Relaxed surfaces of NbRhGe (Pnma)

Miller indices refer to the conventional cell with roughly a = 6.5 Å, b = 3.8 Å, c = 7.4 Å. A slab's termination, or an adsorbate's site, needn't be the most stable one. Unless it was free, the lattice is the bulk crystal's, which may come from another functional.

A (210) slab (20 Ge, 20 Nb and 20 Rh atoms), relaxed in r2SCAN+rVV10:
60
Lattice="7.4177 0 0 0 10.0106 0 0 0 25.9858" pbc="T T F"
Ge 2.845 2.359 7.303
Ge 0.864 7.365 7.303
Nb 1.409 4.803 7.817
Nb 2.299 9.808 7.817
Rh 0.519 1.941 8.077
Rh 3.189 6.946 8.077
Rh 4.085 4.311 8.227
Rh 7.042 9.316 8.227
Ge 6.442 3.843 8.414
Ge 4.684 8.848 8.414
Nb 5.073 1.482 8.61
Nb 6.053 6.487 8.61
Ge 0.874 0.321 10.001
Nb 2.358 2.64 10.012
Ge 2.835 5.326 10.001
Nb 1.35 7.645 10.012
Rh 0.455 4.806 10.381
Rh 3.254 9.812 10.381
Rh 6.916 2.236 10.605
Rh 4.21 7.241 10.605
Nb 5.117 4.35 10.964
Nb 6.01 9.355 10.964
Ge 4.589 1.694 11.193
Ge 6.537 6.7 11.193
Ge 0.932 3.288 12.325
Ge 2.777 8.293 12.325
Nb 1.312 0.649 12.562
Nb 2.397 5.654 12.562
Rh 3.26 2.793 12.897
Rh 0.449 7.798 12.897
Rh 4.158 0.134 13.088
Rh 6.969 5.139 13.088
Nb 6.105 2.278 13.424
Nb 5.021 7.283 13.424
Ge 4.641 4.645 13.661
Ge 6.486 9.65 13.661
Ge 2.828 1.233 14.793
Ge 0.881 6.238 14.793
Nb 1.408 3.582 15.022
Nb 2.301 8.587 15.022
Rh 0.501 0.691 15.381
Rh 3.207 5.696 15.381
Rh 4.163 3.126 15.605
Rh 6.963 8.131 15.605
Nb 5.059 0.287 15.974
Ge 6.544 2.607 15.985
Nb 6.067 5.293 15.974
Ge 4.583 7.612 15.985
Nb 2.344 1.445 17.376
Nb 1.364 6.451 17.376
Ge 2.734 4.089 17.572
Ge 0.975 9.095 17.572
Rh 0.376 3.622 17.759
Rh 3.333 8.627 17.759
Rh 6.898 0.986 17.908
Rh 4.228 5.991 17.908
Nb 5.118 3.13 18.169
Nb 6.008 8.135 18.169
Ge 4.573 0.568 18.683
Ge 6.554 5.573 18.683

A (112) slab (20 Ge, 20 Nb and 20 Rh atoms), relaxed in r2SCAN+rVV10:
60
Lattice="7.5007 0 0 -3.5942 9.9179 0 0 0 25.9535" pbc="T T F"
Ge -0.905 4.603 7.304
Ge 2.193 2.13 7.386
Rh 0.539 6.59 7.681
Nb 4.146 3.926 8.014
Rh 4.422 1.171 8.117
Rh -2.266 9.894 8.072
Ge -0.054 8.83 8.218
Nb 2.648 8.917 8.183
Ge 2.943 6.263 8.315
Nb -0.497 2.174 8.432
Rh 1.429 4.179 8.509
Nb -2.002 6.848 8.512
Rh -1.12 4.511 9.849
Ge 0.127 0.06 10.128
Ge 4.87 2.55 10.075
Nb 2.281 1.76 10.177
Nb 0.838 6.738 10.182
Rh -1.289 8.796 10.436
Rh 3.571 7.579 10.462
Nb 1.403 9.702 10.609
Nb 3.553 4.819 10.72
Ge 1.025 4.048 10.962
Rh -0.488 2.123 11.206
Ge -1.735 6.499 11.164
Ge 2.891 0.338 12.356
Rh 4.384 2.289 12.374
Ge 2.081 7.771 12.414
Nb -3.3 9.502 12.747
Nb -1.159 4.43 12.754
Rh 1.633 5.439 12.905
Rh 4.227 6.664 13.049
Nb 1.659 2.601 13.207
Nb -0.482 7.672 13.199
Ge 3.779 4.332 13.54
Ge 6.563 1.847 13.598
Rh 1.476 9.813 13.58
Rh 2.441 0.062 14.748
Ge 0.094 5.604 14.789
Ge -2.666 8.055 14.991
Nb 2.307 7.284 15.234
Nb 4.457 2.401 15.344
Rh -0.352 3.307 15.518
Rh 2.289 4.524 15.492
Nb 7.173 0.425 15.776
Ge 1.826 2.125 15.825
Nb 5.022 5.365 15.771
Ge 0.99 9.553 15.879
Rh -0.521 7.592 16.105
Nb 0.361 5.255 17.442
Rh 4.43 7.924 17.445
Nb 2.45 0.011 17.522
Ge 2.916 5.84 17.639
Ge 5.914 3.273 17.736
Rh 5.032 1.014 17.836
Nb 3.212 3.185 17.771
Rh 0.625 2.209 17.882
Nb 1.713 8.177 17.94
Rh 5.321 5.513 18.272
Ge 7.261 0.055 18.568
Ge -0.736 7.5 18.65

A (101) slab (12 Ge, 12 Nb and 12 Rh atoms), relaxed in r2SCAN+rVV10:
36
Lattice="3.8276 0 0 0 9.8301 0 0 0 28.0502" pbc="T T F"
Ge 0.957 7.341 7.227
Nb 2.871 9.315 7.754
Nb 0.957 4.678 7.97
Ge 0.957 1.26 8.209
Rh 2.871 2.736 8.232
Rh 2.871 6.803 8.75
Rh 0.957 8.701 9.507
Ge 2.871 4.574 9.833
Rh 0.957 3.051 10.183
Nb 2.871 0.927 10.486
Nb 0.957 6.068 10.872
Ge 2.871 8.064 10.929
Ge 0.957 1.759 12.242
Nb 2.871 3.777 12.369
Nb 0.957 8.944 12.592
Rh 2.871 6.785 13.027
Ge 0.957 5.326 13.462
Rh 2.871 1.169 13.625
Rh 0.957 3.064 14.425
Ge 2.871 8.738 14.588
Rh 0.957 7.278 15.024
Nb 2.871 5.119 15.458
Nb 0.957 0.456 15.682
Ge 2.871 2.474 15.809
Ge 0.957 5.999 17.121
Nb 2.871 7.995 17.178
Nb 0.957 3.306 17.565
Rh 2.871 1.182 17.867
Ge 0.957 9.489 18.218
Rh 2.871 5.362 18.543
Rh 0.957 7.26 19.301
Rh 0.957 1.497 19.819
Ge 2.871 2.973 19.842
Nb 2.871 9.385 20.08
Nb 0.957 4.748 20.296
Ge 2.871 6.722 20.823

A (012) slab (16 Ge, 16 Nb and 16 Rh atoms), relaxed in r2SCAN+rVV10:
48
Lattice="6.4506 0 0 0 10.6595 0 0 0 24.7743" pbc="T T F"
Ge 1.509 7.932 7.57
Ge 4.854 10.604 7.6
Rh 0.859 10.322 7.709
Nb 6.267 2.345 7.928
Rh 5.471 8.264 8.118
Nb 0.188 5.708 8.297
Rh 2.083 3.882 8.635
Ge 4.556 4.178 8.822
Ge 1.953 1.427 8.926
Nb 3.379 6.572 8.863
Rh 4.264 1.722 9.334
Nb 3.021 9.561 9.272
Rh 0.926 7.673 10.066
Nb 6.318 10.448 10.08
Ge 4.968 8.01 10.437
Ge 1.591 5.357 10.507
Nb 0.183 2.901 10.579
Rh 5.541 5.602 10.724
Rh 2.293 1.038 11.321
Nb 3.455 3.715 11.396
Ge 4.761 1.354 11.734
Ge 1.699 9.352 11.703
Nb 3.085 6.98 11.974
Rh 4.181 9.686 11.989
Rh 0.956 4.928 12.785
Nb 6.31 7.634 12.801
Ge 1.535 2.602 13.04
Ge 4.924 5.262 13.071
Nb 0.229 0.24 13.378
Rh 5.518 2.917 13.453
Rh 2.316 9.012 14.05
Nb 3.408 1.054 14.195
Ge 1.743 6.605 14.337
Ge 4.816 9.258 14.267
Nb 3.093 4.167 14.694
Rh 4.152 6.941 14.709
Rh 1.038 2.233 15.44
Nb 6.247 5.054 15.503
Ge 5.178 2.528 15.848
Nb 0.153 8.043 15.911
Ge 1.331 10.436 15.952
Rh 5.309 0.074 16.139
Nb 3.413 8.907 16.477
Rh 2.246 6.35 16.656
Nb 3.042 1.611 16.846
Rh 4.084 4.292 17.065
Ge 1.628 4.011 17.174
Ge 4.734 6.682 17.205
